Relaxed structures: Fm-3m Ag(111) on P63/mcm Y5Ge3(0001)

9 cells of Ag(111) on 1 of Y5Ge3(0001), with [1-10] along [11-20]; the film is strained by −2.2% and −2.2% in the plane and +1.9% along its normal. The learned potential PET-MAD placed the film on the substrate, for up to three pairs of terminations. DFT then relaxed up to 6 Å on each side of the interface, with the rest of the substrate held and the rest of the film rigid, and the same atoms of each slab alone.

The interface (45 Ag, 12 Ge and 20 Y atoms), relaxed in r2SCAN+rVV10:
77
Lattice="8.4734 0 0 -4.2367 7.3382 0 0 0 35.84" pbc="T T F"
Y 1.148 1.993 6.508
Y 5.385 5.347 6.506
Y 1.937 7.337 6.511
Ge 3.178 0 6.633
Ge 6.881 2.754 6.637
Ge 2.644 4.581 6.636
Y 4.235 2.445 7.894
Y -0.002 4.892 7.893
Y 2.085 0 9.596
Ge 5.152 0 9.58
Y -1.04 1.806 9.598
Ge 1.665 2.878 9.577
Ge -2.573 4.461 9.579
Y 3.194 5.534 9.596
Y 4.237 2.446 11.187
Y 0 4.892 11.187
Ge 3.347 0 12.828
Y 6.414 0.001 12.833
Y 1.039 1.781 12.804
Ge -1.664 2.894 12.784
Ge 2.583 4.456 12.783
Y -3.199 5.565 12.806
Y 4.255 2.513 14.391
Y 0.028 4.835 14.393
Ge 5.125 0.005 15.776
Ge 1.722 2.961 16.027
Ge -2.5 4.38 15.993
Y 2.057 0.001 16.057
Y -0.986 1.776 16.152
Y 3.27 5.559 16.162
Y 4.296 2.262 17.546
Y 0.053 5.116 17.548
Ag 1.28 2.404 18.826
Ag 5.529 4.911 18.775
Ag 4.058 7.314 18.831
Ag 6.865 2.444 19.374
Ag -1.497 7.308 19.384
Ag 2.716 4.815 19.562
Ag 1.304 7.29 19.599
Ag 4.031 2.424 20.191
Ag -0.184 4.701 20.161
Ag -0.132 1.536 21.681
Ag -2.984 6.375 21.664
Ag 2.697 6.452 22.027
Ag 2.572 1.45 22.198
Ag 5.55 1.496 22.191
Ag -1.636 3.936 22.225
Ag 1.318 3.929 22.194
Ag 4.082 4.071 22.24
Ag -0.161 6.461 22.175
Ag 1.212 0.73 24.505
Ag 4.036 0.73 24.505
Ag 6.861 0.73 24.505
Ag -0.201 3.176 24.505
Ag 2.624 3.176 24.505
Ag 5.449 3.176 24.505
Ag -1.613 5.622 24.505
Ag 1.212 5.622 24.505
Ag 4.036 5.622 24.505
Ag 1.213 2.356 26.897
Ag 4.038 2.356 26.897
Ag 6.862 2.356 26.897
Ag -0.199 4.802 26.897
Ag 2.625 4.802 26.897
Ag 5.45 4.802 26.897
Ag -1.611 7.248 26.897
Ag 1.213 7.248 26.897
Ag 4.037 7.248 26.897
Ag -0.199 1.543 29.303
Ag 2.625 1.543 29.303
Ag 5.45 1.543 29.303
Ag -1.611 3.989 29.303
Ag 1.213 3.989 29.303
Ag 4.037 3.989 29.303
Ag -3.024 6.435 29.303
Ag -0.199 6.435 29.303
Ag 2.625 6.435 29.303

The slab of P63/mcm Y5Ge3(0001) alone (12 Ge and 20 Y atoms), relaxed in r2SCAN+rVV10:
32
Lattice="8.4734 0 0 -4.2367 7.3382 0 0 0 25.6" pbc="T T F"
Y 1.148 1.993 7.253
Y 5.385 5.347 7.251
Y 1.937 7.337 7.256
Ge 3.178 0 7.378
Ge 6.881 2.754 7.382
Ge 2.644 4.581 7.381
Y 4.235 2.445 8.639
Y -0.002 4.892 8.638
Y 2.085 0 10.341
Ge 5.152 0 10.325
Y -1.04 1.806 10.343
Ge 1.665 2.878 10.322
Ge -2.573 4.461 10.324
Y 3.194 5.534 10.341
Y 4.237 2.446 11.932
Y 0 4.892 11.932
Y 6.407 0.007 13.471
Y 1.045 1.809 13.481
Y -3.197 5.552 13.47
Ge 3.33 0.002 13.57
Ge -1.662 2.885 13.57
Ge 2.582 4.472 13.561
Y 4.25 2.451 15.174
Y -0.002 4.905 15.174
Y 2.116 0.003 16.549
Y -1.054 1.833 16.549
Y 3.17 5.489 16.525
Ge 5.919 4.42 16.928
Ge 0.87 7.335 16.927
Ge 1.681 2.911 16.957
Y 4.266 2.415 18.359
Y -0.039 4.902 18.359

The strained slab of Fm-3m Ag(111) alone (45 Ag atoms), relaxed in r2SCAN+rVV10:
45
Lattice="8.4734 0 0 -4.2367 7.3382 0 0 0 23.04" pbc="T T F"
Ag 1.309 2.338 6.722
Ag 4.135 2.337 6.727
Ag 6.959 2.337 6.725
Ag -0.1 4.783 6.728
Ag 2.724 4.781 6.716
Ag 5.546 4.781 6.724
Ag -1.516 7.229 6.725
Ag 1.31 7.229 6.728
Ag 4.135 7.229 6.723
Ag -0.105 1.523 9.136
Ag 2.721 1.524 9.137
Ag 5.544 1.523 9.138
Ag -1.518 3.97 9.139
Ag 1.308 3.969 9.136
Ag 4.131 3.97 9.136
Ag -2.928 6.417 9.137
Ag -0.103 6.416 9.138
Ag 2.721 6.416 9.137
Ag 1.308 0.705 11.525
Ag 4.133 0.705 11.525
Ag 6.957 0.705 11.525
Ag -0.104 3.151 11.525
Ag 2.72 3.151 11.525
Ag 5.545 3.151 11.525
Ag -1.516 5.597 11.525
Ag 1.308 5.597 11.525
Ag 4.133 5.597 11.525
Ag 1.309 2.33 13.917
Ag 4.134 2.33 13.917
Ag 6.958 2.33 13.917
Ag -0.103 4.777 13.917
Ag 2.722 4.777 13.917
Ag 5.546 4.777 13.917
Ag -1.515 7.223 13.917
Ag 1.309 7.223 13.917
Ag 4.134 7.223 13.917
Ag -0.103 1.518 16.324
Ag 2.722 1.518 16.324
Ag 5.546 1.518 16.324
Ag -1.515 3.964 16.324
Ag 1.31 3.964 16.324
Ag 4.134 3.964 16.324
Ag -2.927 6.41 16.324
Ag -0.103 6.41 16.324
Ag 2.722 6.41 16.324

The interface (45 Ag, 12 Ge and 20 Y atoms), relaxed in r2SCAN+rVV10:
77
Lattice="8.4734 0 0 -4.2367 7.3382 0 0 0 38.4" pbc="T T F"
Y 4.236 2.448 7.683
Y -0.004 4.887 7.683
Ge -0.791 7.335 9.045
Ge 6.75 2.98 9.056
Ge 2.515 4.354 9.05
Y 6.417 0 9.385
Y 1.03 1.784 9.388
Y -3.207 5.556 9.393
Y 4.238 2.44 10.85
Y 0.001 4.893 10.849
Ge 5.138 0 12.454
Ge 1.672 2.89 12.45
Ge -2.566 4.448 12.454
Y 2.053 0 12.578
Y -1.026 1.778 12.576
Y 3.208 5.559 12.576
Y 4.237 2.446 14.097
Y 0 4.892 14.097
Y 1.046 1.811 15.659
Ge 6.802 2.887 15.676
Ge 2.57 4.449 15.695
Y 5.27 5.528 15.69
Ge -0.903 7.337 15.678
Y 2.152 7.337 15.687
Y -0.003 4.901 17.44
Y 4.234 2.422 17.464
Y -1.059 1.856 18.655
Ge 1.628 2.862 18.659
Ge -2.572 4.47 18.675
Y 3.159 5.472 18.68
Y -2.108 7.337 18.66
Ge 0.932 7.322 18.742
Ag 5.476 3.166 21.028
Ag 4.017 0.763 21.128
Ag 2.668 3.233 21.093
Ag -1.596 5.627 21.148
Ag 1.199 5.64 21.098
Ag 6.85 0.667 21.246
Ag -0.164 3.227 21.195
Ag 1.152 0.804 21.26
Ag 4.132 5.655 21.361
Ag 4.016 2.417 23.516
Ag 6.832 2.409 23.529
Ag -1.641 7.302 23.548
Ag 1.191 2.425 23.623
Ag -0.223 4.864 23.571
Ag 2.581 4.853 23.554
Ag 1.165 7.3 23.613
Ag 5.441 4.834 23.65
Ag 4.001 7.312 23.665
Ag -0.27 1.618 25.963
Ag 2.554 1.618 25.963
Ag 5.379 1.618 25.963
Ag -1.682 4.064 25.963
Ag 1.142 4.064 25.963
Ag 3.967 4.064 25.963
Ag -3.094 6.51 25.963
Ag -0.27 6.51 25.963
Ag 2.555 6.51 25.963
Ag 1.144 0.798 28.355
Ag 3.968 0.798 28.355
Ag 6.792 0.798 28.355
Ag -0.269 3.244 28.355
Ag 2.556 3.244 28.355
Ag 5.38 3.244 28.355
Ag -1.681 5.69 28.355
Ag 1.143 5.69 28.355
Ag 3.968 5.69 28.355
Ag 1.144 2.432 30.762
Ag 3.968 2.432 30.762
Ag 6.793 2.432 30.762
Ag -0.269 4.878 30.762
Ag 2.556 4.878 30.762
Ag 5.38 4.878 30.762
Ag -1.681 7.324 30.762
Ag 1.144 7.324 30.762
Ag 3.968 7.324 30.762

The slab of P63/mcm Y5Ge3(0001) alone (12 Ge and 20 Y atoms), relaxed in r2SCAN+rVV10:
32
Lattice="8.4734 0 0 -4.2367 7.3382 0 0 0 25.6" pbc="T T F"
Y 4.236 2.448 7.244
Y -0.004 4.887 7.243
Ge 6.75 2.98 8.616
Ge 2.515 4.354 8.611
Ge -0.791 7.335 8.605
Y 6.417 0 8.945
Y 1.03 1.784 8.949
Y -3.207 5.556 8.953
Y 4.238 2.44 10.41
Y 0.001 4.893 10.409
Ge 5.138 0 12.014
Ge 1.672 2.89 12.011
Ge -2.566 4.448 12.014
Y 2.053 0 12.138
Y -1.026 1.778 12.136
Y 3.208 5.559 12.137
Y 4.237 2.446 13.658
Y 0 4.892 13.658
Ge 3.338 0.003 15.248
Ge -1.667 2.892 15.248
Y 1.042 1.805 15.29
Ge 2.567 4.446 15.261
Y 5.273 5.537 15.305
Y 2.158 7.335 15.305
Y 4.246 2.44 17.015
Y -0.01 4.897 17.015
Y 2.25 0.001 18.334
Y -1.123 1.948 18.334
Ge 1.6 2.771 18.255
Ge 5.833 4.566 18.285
Y 3.108 5.382 18.336
Ge 1.038 7.335 18.284

The interface (45 Ag, 12 Ge and 20 Y atoms), relaxed in r2SCAN+rVV10:
77
Lattice="8.4734 0 0 -4.2367 7.3382 0 0 0 38.4" pbc="T T F"
Y 4.237 2.449 7.275
Ge 3.337 0.127 8.739
Ge 6.695 2.821 8.742
Ge 2.681 4.383 8.742
Y 0.992 1.869 8.893
Y -3.112 5.542 8.891
Y 2.125 7.264 8.886
Y -0.001 4.894 10.128
Y 4.236 2.442 10.406
Ge 1.64 2.892 11.898
Ge -2.548 4.474 11.896
Ge 0.914 7.309 11.899
Y -1.029 1.789 11.96
Y 3.2 5.551 11.958
Y -2.173 7.334 11.959
Y 4.237 2.446 13.508
Y 0 4.892 13.508
Ge 3.342 0.018 15.113
Y 1.031 1.792 15.147
Ge 6.776 2.881 15.106
Ge 2.589 4.437 15.116
Y 6.415 0 15.172
Y 5.257 5.558 15.173
Y -0.005 4.881 16.605
Y 4.228 2.446 16.856
Ge -2.51 4.468 18.149
Ge 1.61 2.933 18.153
Ge 0.871 7.264 18.154
Y 2.086 0.081 18.464
Y 7.351 1.783 18.472
Y 3.255 5.47 18.485
Y -0.004 4.891 19.607
Ag 5.688 0.042 20.901
Ag 5.631 4.908 20.929
Ag 1.466 2.443 20.956
Ag 0.023 0.032 21.097
Ag 4.279 2.462 21.403
Ag -1.345 2.526 21.502
Ag 2.79 4.921 21.519
Ag -1.366 7.29 21.505
Ag 0.056 4.936 22.163
Ag 1.481 0.834 23.799
Ag 4.354 0.805 23.814
Ag 7.141 0.792 23.775
Ag 2.898 3.235 23.831
Ag 5.721 3.285 23.842
Ag 4.348 5.71 23.762
Ag 0.085 3.157 24.054
Ag -1.416 5.765 24.092
Ag 1.599 5.752 24.078
Ag 0.121 1.611 26.298
Ag 2.945 1.611 26.298
Ag 5.769 1.611 26.298
Ag -1.292 4.057 26.298
Ag 1.533 4.057 26.298
Ag 4.357 4.057 26.298
Ag -2.704 6.503 26.298
Ag 0.121 6.503 26.298
Ag 2.945 6.503 26.298
Ag -1.287 2.425 28.69
Ag 1.538 2.425 28.69
Ag 4.362 2.425 28.69
Ag -2.699 4.871 28.69
Ag 0.125 4.871 28.69
Ag 2.95 4.871 28.69
Ag -4.111 7.317 28.69
Ag -1.287 7.317 28.69
Ag 1.538 7.317 28.69
Ag 1.535 0.796 31.096
Ag 4.36 0.796 31.096
Ag 7.184 0.796 31.096
Ag 0.123 3.242 31.096
Ag 2.947 3.242 31.096
Ag 5.772 3.242 31.096
Ag -1.289 5.688 31.096
Ag 1.535 5.688 31.096
Ag 4.36 5.688 31.096

The slab of P63/mcm Y5Ge3(0001) alone (12 Ge and 20 Y atoms), relaxed in r2SCAN+rVV10:
32
Lattice="8.4734 0 0 -4.2367 7.3382 0 0 0 25.6" pbc="T T F"
Y 4.237 2.449 6.559
Ge 3.337 0.127 8.022
Ge 6.695 2.821 8.026
Ge 2.681 4.383 8.025
Y 0.992 1.869 8.176
Y -3.112 5.542 8.175
Y 2.125 7.264 8.17
Y -0.001 4.894 9.411
Y 4.236 2.442 9.69
Y -1.029 1.789 11.243
Ge 1.64 2.892 11.181
Ge -2.548 4.474 11.179
Y 3.2 5.551 11.242
Y -2.173 7.334 11.242
Ge 0.914 7.309 11.182
Y 4.237 2.446 12.791
Y 0 4.892 12.791
Ge 3.325 0.023 14.419
Y 1.041 1.811 14.356
Ge 6.782 2.87 14.413
Ge 2.605 4.457 14.413
Y -3.19 5.543 14.364
Y 2.155 7.337 14.361
Y -0.003 4.886 15.909
Y 4.24 2.451 16.136
Y 2.14 0.074 17.401
Y 7.341 1.817 17.407
Y 3.213 5.454 17.392
Ge 1.548 2.933 17.645
Ge -2.477 4.534 17.622
Ge 0.917 7.223 17.616
Y -0.012 4.902 19.072
